Relaxed point defects in Na3ErV2O8 (P21/c)

Each is one defect in a periodic cell, named by the atoms that it adds and removes. Nearby atoms may have rearranged, and its site needn't be the most stable one. Unless it was free, the lattice is the bulk crystal's, which may come from another functional.

Sr in place of one Na atom (Er8Na23O64SrV16, charge +1), relaxed in r2SCAN:
112
Lattice="0.3869 9.7011 7.142 -0.3869 9.7011 -7.142 -10.543 0 7.1592" pbc="T T T"
O -0.621 8.339 -5.309
O -2.004 10.976 -3.801
O -3.899 8.439 -3.368
O -1.347 8.4 -2.211
Na -0.148 6.251 -2.086
Na -0.172 15.916 -2.123
V -2.991 7.894 -2.009
O -5.277 11.021 -1.879
O -3.21 6.192 -1.747
O -1.674 3.524 -1.426
Sr -2.769 11.058 -1.431
O -1.616 13.266 -1.381
O -3.59 8.739 -0.673
O -4.446 13.151 -0.286
Na -5.729 9.398 -0.216
Er -2.727 4.852 -0.007
Er -2.729 14.605 0.009
O -6.33 6.122 0.202
O -0.917 6.157 0.19
O -0.88 15.814 0.198
O -1.931 0.96 0.647
O -7.377 10.647 0.669
O -1.873 10.602 0.784
O -3.781 15.903 1.436
O -3.764 6.187 1.451
Na -8.182 8.33 1.531
Na -2.673 8.347 1.452
Na -2.703 18.054 1.477
V -5.446 6.62 1.6
V -0.007 6.629 1.584
V -5.47 16.298 1.58
V 0.009 16.326 1.59
O -2.315 3.49 1.726
O -7.738 13.181 1.734
O -2.253 13.19 1.724
O -5.701 8.332 1.835
O -0.226 8.336 1.872
V -2.547 1.781 1.961
V -7.994 11.472 1.986
Na -5.326 3.458 2.061
V -2.498 11.502 2.076
Na -5.305 13.167 2.081
O -4.212 1.331 2.165
O -9.674 11.046 2.16
O -4.169 11.106 2.236
O -6.067 5.802 2.919
O -0.624 5.785 2.892
O -6.08 15.48 2.901
O -0.608 15.518 2.918
Na -2.694 5.039 3.42
O -7.11 10.961 3.379
O -1.608 11.04 3.469
Na -8.01 4.885 3.581
Er -10.702 9.692 3.559
Er -5.271 9.705 3.552
Er 0.192 9.708 3.608
Na -7.969 14.516 3.602
Na -2.486 14.488 3.614
O -8.904 8.429 3.804
O -3.425 8.453 3.768
O -4.473 3.838 4.198
O -9.881 13.563 4.238
O -4.45 13.577 4.219
O -9.914 3.913 4.267
O -6.314 8.38 5.017
O -0.862 8.364 5.021
Na -5.252 15.858 5.023
O -6.324 18.037 4.992
Na -5.268 6.22 5.064
V -7.993 7.947 5.193
V -2.546 7.941 5.163
V -8.009 17.617 5.181
O -4.874 11.06 5.305
O -8.227 6.239 5.448
O -2.804 6.225 5.406
O -10.431 11.059 5.36
O -8.253 15.907 5.425
V -5.103 3.046 5.527
V -5.071 12.776 5.549
V -10.539 3.086 5.579
V -10.493 12.792 5.582
Na -7.89 1.39 5.696
O -6.751 3.519 5.747
Na -7.767 11.087 5.669
Na -2.431 11.094 5.7
O -6.74 13.243 5.72
O -8.598 8.782 6.508
O -3.168 8.751 6.485
O -8.594 18.433 6.518
O -4.158 13.27 6.931
O -9.652 3.59 6.972
Na -5.179 9.588 7.041
O -9.572 13.242 6.962
Na 0.362 9.663 7.107
Er -7.828 4.852 7.172
Er -7.781 14.568 7.163
O -5.936 6.042 7.331
Na -10.334 9.901 7.375
O -6.994 10.671 7.837
O -8.871 6.2 8.576
O -8.856 15.888 8.593
Na -7.806 8.317 8.663
O -5.385 8.307 8.94
O -7.386 13.195 8.9
V -7.642 11.487 9.144
Na -10.408 3.488 9.27
O -9.323 11.034 9.284
Na -10.348 13.229 9.267
O -6.772 10.981 10.546
Er -4.979 9.678 10.634
O -8.523 8.442 10.95
O -9.889 11.076 12.476

Sr in place of one Na atom (Er8Na23O64SrV16, atomic moments summing to 0.9 μB), relaxed in r2SCAN:
112
Lattice="0.3869 9.7011 7.142 -0.3869 9.7011 -7.142 -10.543 0 7.1592" pbc="T T T"
O -0.613 8.342 -5.309
O -2 10.978 -3.813
O -3.891 8.458 -3.374
O -1.332 8.417 -2.198
Na -0.152 6.264 -2.087
Na -0.174 15.906 -2.117
V -2.986 7.898 -2.004
O -5.278 11.016 -1.883
O -3.219 6.184 -1.741
O -1.678 3.521 -1.428
Sr -2.763 11.056 -1.433
O -1.627 13.281 -1.388
O -3.589 8.743 -0.657
O -4.446 13.149 -0.275
Na -5.718 9.397 -0.22
Er -2.736 4.861 -0.013
Er -2.734 14.593 0.007
O -6.333 6.117 0.208
O -0.92 6.156 0.189
O -0.883 15.814 0.203
O -1.931 0.959 0.634
O -7.371 10.649 0.66
O -1.858 10.611 0.788
O -3.781 15.903 1.439
O -3.769 6.184 1.464
Na -8.186 8.328 1.533
Na -2.672 8.35 1.451
Na -2.705 18.056 1.481
V -5.451 6.62 1.605
V -0.007 6.63 1.583
V -5.471 16.298 1.583
V 0.01 16.325 1.593
O -2.314 3.494 1.715
O -7.735 13.18 1.729
O -2.261 13.194 1.736
O -5.711 8.332 1.837
O -0.22 8.341 1.872
V -2.548 1.782 1.951
V -7.99 11.47 1.98
Na -5.324 3.457 2.064
V -2.5 11.501 2.08
Na -5.299 13.168 2.073
O -4.218 1.334 2.15
O -9.669 11.04 2.151
O -4.174 11.092 2.226
O -6.075 5.806 2.926
O -0.628 5.791 2.895
O -6.08 15.481 2.909
O -0.611 15.519 2.923
Na -2.688 5.025 3.43
O -7.109 10.954 3.376
O -1.612 11.036 3.478
Na -8.011 4.88 3.582
Er -10.705 9.692 3.571
Er -5.271 9.702 3.551
Er 0.19 9.711 3.609
Na -7.963 14.51 3.607
Na -2.486 14.491 3.622
O -8.895 8.434 3.802
O -3.425 8.454 3.76
O -4.471 3.84 4.192
O -9.874 13.561 4.225
O -4.451 13.573 4.214
O -9.916 3.913 4.264
O -6.302 8.374 5.02
O -0.862 8.367 5.024
Na -5.25 15.865 5.028
O -6.323 18.043 5.002
Na -5.27 6.206 5.067
V -7.986 7.943 5.19
V -2.55 7.943 5.162
V -8.008 17.622 5.187
O -4.877 11.056 5.303
O -8.225 6.233 5.44
O -2.809 6.227 5.408
O -10.427 11.053 5.353
O -8.249 15.909 5.43
V -5.104 3.047 5.528
V -5.076 12.775 5.547
V -10.541 3.088 5.579
V -10.492 12.798 5.58
Na -7.875 1.389 5.686
O -6.763 3.526 5.741
Na -7.781 11.089 5.663
Na -2.438 11.089 5.699
O -6.747 13.245 5.713
O -8.589 8.776 6.511
O -3.178 8.75 6.486
O -8.592 18.437 6.527
O -4.167 13.275 6.931
O -9.657 3.596 6.972
Na -5.195 9.575 7.029
O -9.574 13.248 6.974
Na 0.367 9.666 7.111
Er -7.821 4.848 7.162
Er -7.79 14.562 7.166
O -5.937 6.038 7.332
Na -10.329 9.901 7.368
O -7 10.673 7.825
O -8.87 6.196 8.571
O -8.852 15.883 8.603
Na -7.806 8.315 8.669
O -5.387 8.309 8.942
O -7.378 13.198 8.904
V -7.64 11.486 9.14
Na -10.406 3.485 9.27
O -9.324 11.034 9.286
Na -10.35 13.228 9.263
O -6.769 10.971 10.538
Er -4.959 9.68 10.64
O -8.523 8.448 10.955
O -9.882 11.077 12.476

Sr in place of one Na atom (Er8Na23O64SrV16, charge +1), loosely relaxed in HSE06:
112
Lattice="0.3869 9.7011 7.142 -0.3869 9.7011 -7.142 -10.543 0 7.1592" pbc="T T T"
O -0.611 8.327 -5.305
O -2.004 10.979 -3.809
O -3.904 8.436 -3.352
O -1.36 8.406 -2.217
Na -0.148 6.259 -2.08
Na -0.175 15.921 -2.116
V -2.992 7.906 -2.008
O -5.273 11.032 -1.882
O -3.2 6.212 -1.746
O -1.657 3.53 -1.419
Sr -2.766 11.057 -1.439
O -1.607 13.261 -1.373
O -3.581 8.741 -0.683
O -4.436 13.147 -0.303
Na -5.728 9.395 -0.213
Er -2.726 4.854 -0.009
Er -2.728 14.603 0.008
O -6.339 6.127 0.22
O -0.921 6.161 0.208
O -0.886 15.816 0.217
O -1.942 0.965 0.656
O -7.381 10.653 0.679
O -1.884 10.607 0.779
O -3.782 6.183 1.439
O -3.799 15.9 1.423
Na -8.182 8.323 1.539
Na -2.674 8.338 1.456
Na -2.703 18.049 1.484
V -5.451 6.616 1.602
V -0.012 6.627 1.588
V -5.475 16.296 1.582
V 0.005 16.323 1.592
O -2.323 3.475 1.719
O -7.748 13.168 1.732
O -2.262 13.176 1.717
O -5.695 8.317 1.842
O -0.219 8.323 1.88
V -2.544 1.776 1.963
V -7.99 11.468 1.984
Na -5.325 3.45 2.054
V -2.497 11.496 2.064
Na -5.303 13.163 2.074
O -4.195 1.328 2.176
O -9.655 11.039 2.173
O -4.153 11.097 2.239
O -6.059 5.805 2.911
O -0.617 5.79 2.885
O -6.073 15.488 2.892
O -0.602 15.524 2.908
Na -2.693 5.038 3.422
O -7.1 10.965 3.36
O -1.61 11.045 3.447
Na -8.011 4.885 3.581
Er -10.71 9.693 3.559
Er -5.269 9.705 3.552
Er 0.19 9.711 3.608
Na -7.968 14.516 3.606
Na -2.486 14.489 3.613
O -8.913 8.428 3.823
O -3.429 8.448 3.784
O -4.479 3.833 4.208
O -9.887 13.555 4.249
O -4.457 13.575 4.229
O -9.921 3.907 4.273
O -6.331 8.382 5.004
O -0.881 8.369 5.01
Na -5.254 15.869 5.029
O -6.343 18.044 4.983
Na -5.267 6.227 5.07
V -7.996 7.95 5.193
V -2.551 7.944 5.167
V -8.013 17.623 5.185
O -4.88 11.073 5.3
O -2.796 6.236 5.412
O -10.441 11.07 5.356
O -8.249 15.923 5.433
V -5.092 3.045 5.526
O -8.219 6.252 5.452
V -5.067 12.78 5.547
V -10.535 3.091 5.576
V -10.494 12.793 5.58
Na -7.884 1.398 5.692
Na -7.768 11.095 5.662
Na -2.429 11.1 5.694
O -6.722 13.247 5.732
O -6.724 3.523 5.758
O -3.164 8.746 6.477
O -8.589 8.775 6.499
O -8.583 18.432 6.512
O -9.569 13.237 6.942
O -4.151 13.268 6.912
O -9.648 3.588 6.955
Na -5.183 9.584 7.037
Na 0.363 9.666 7.107
Er -7.827 4.85 7.172
Er -7.783 14.567 7.164
O -5.942 6.047 7.348
Na -10.333 9.897 7.375
O -7.002 10.675 7.847
O -8.889 6.194 8.566
O -8.875 15.883 8.585
Na -7.81 8.309 8.67
O -5.378 8.297 8.948
O -7.395 13.183 8.895
V -7.636 11.484 9.143
Na -10.408 3.478 9.265
O -9.304 11.032 9.295
Na -10.349 13.22 9.26
O -6.762 10.984 10.529
Er -4.973 9.679 10.637
O -8.531 8.44 10.971
O -9.895 11.091 12.469

Sr in place of one Na atom (Er8Na23O64SrV16, atomic moments summing to 0.9 μB), loosely relaxed in HSE06:
112
Lattice="0.3869 9.7011 7.142 -0.3869 9.7011 -7.142 -10.543 0 7.1592" pbc="T T T"
O -0.616 8.332 -5.301
O -2.026 10.991 -3.774
Er -0.194 9.695 -3.581
O -3.865 8.444 -3.346
O -1.32 8.357 -2.207
Na -0.131 6.254 -2.087
Na -0.198 15.897 -2.087
V -2.966 7.907 -1.997
O -5.31 10.969 -1.895
O -3.208 6.213 -1.741
O -1.672 3.517 -1.423
Sr -2.913 11.166 -1.391
O -1.57 13.282 -1.379
O -3.547 8.743 -0.671
O -4.35 13.101 -0.311
Na -5.718 9.424 -0.226
Er -2.721 4.858 -0.009
Er -2.788 14.552 -0.002
O -6.337 6.141 0.206
O -0.93 6.174 0.214
O -0.902 15.815 0.232
O -1.909 0.955 0.684
O -7.408 10.625 0.706
O -1.877 10.624 0.783
O -3.79 6.179 1.44
O -3.803 15.898 1.424
Na -8.189 8.314 1.546
Na -2.671 8.345 1.463
Na -2.711 18.038 1.476
V -5.456 6.628 1.594
V -0.011 6.636 1.593
V -5.477 16.298 1.581
V -0.008 16.323 1.593
O -2.304 3.47 1.7
O -7.754 13.157 1.733
O -5.689 8.331 1.832
O -2.239 13.177 1.75
O -0.221 8.333 1.888
V -2.538 1.776 1.974
Na -5.292 3.456 2.046
V -8.001 11.462 2.001
Na -5.277 13.141 1.962
O -4.189 1.318 2.139
V -2.487 11.498 2.077
O -9.671 11.046 2.194
O -4.141 11.085 2.25
O -6.091 5.831 2.896
O -0.608 5.793 2.892
O -6.079 15.489 2.893
O -0.607 15.528 2.917
Na -2.668 5.028 3.425
O -7.102 10.965 3.375
O -1.603 11.028 3.459
Er -5.268 9.705 3.555
Na -7.938 14.488 3.624
Na -2.493 14.499 3.612
Na -7.915 4.745 3.702
O -3.429 8.445 3.782
O -8.913 8.453 3.829
O -4.403 3.839 4.126
O -9.864 13.546 4.246
O -4.47 13.562 4.2
O -9.933 3.911 4.282
O -6.326 8.371 4.999
O -0.875 8.377 5.011
Na -5.243 15.871 5.019
O -6.344 18.008 4.969
Na -5.246 6.204 5.052
V -7.998 7.95 5.191
V -2.545 7.95 5.166
V -8.012 17.606 5.181
O -4.872 11.072 5.303
V -5.155 3.102 5.442
O -2.785 6.25 5.413
O -8.239 6.259 5.447
O -10.388 11.066 5.353
O -8.261 15.909 5.436
V -5.07 12.781 5.53
V -10.543 3.093 5.585
Na -7.808 11.105 5.648
V -10.474 12.786 5.579
Na -7.822 1.402 5.681
O -6.852 3.546 5.744
Na -2.427 11.088 5.72
O -6.723 13.251 5.725
O -8.581 8.768 6.507
O -3.163 8.761 6.471
O -8.571 18.422 6.51
O -9.547 13.234 6.942
O -4.152 13.286 6.888
O -9.693 3.616 6.974
Na -5.2 9.572 7.034
Na -10.529 19.386 7.148
Er -7.819 4.835 7.158
Er -7.776 14.571 7.179
O -5.95 6.056 7.343
Na -10.352 9.883 7.357
O -7.024 10.683 7.806
O -8.897 6.206 8.564
O -8.887 15.884 8.568
Na -7.792 8.302 8.681
O -5.368 8.294 8.948
O -7.376 13.181 8.902
V -7.643 11.479 9.118
Na -10.4 3.49 9.271
O -9.315 11.041 9.283
Na -10.345 13.245 9.259
O -6.778 10.946 10.488
Er -4.94 9.706 10.682
Er -10.339 9.717 10.773
O -8.532 8.431 10.969
O -9.878 11.094 12.481
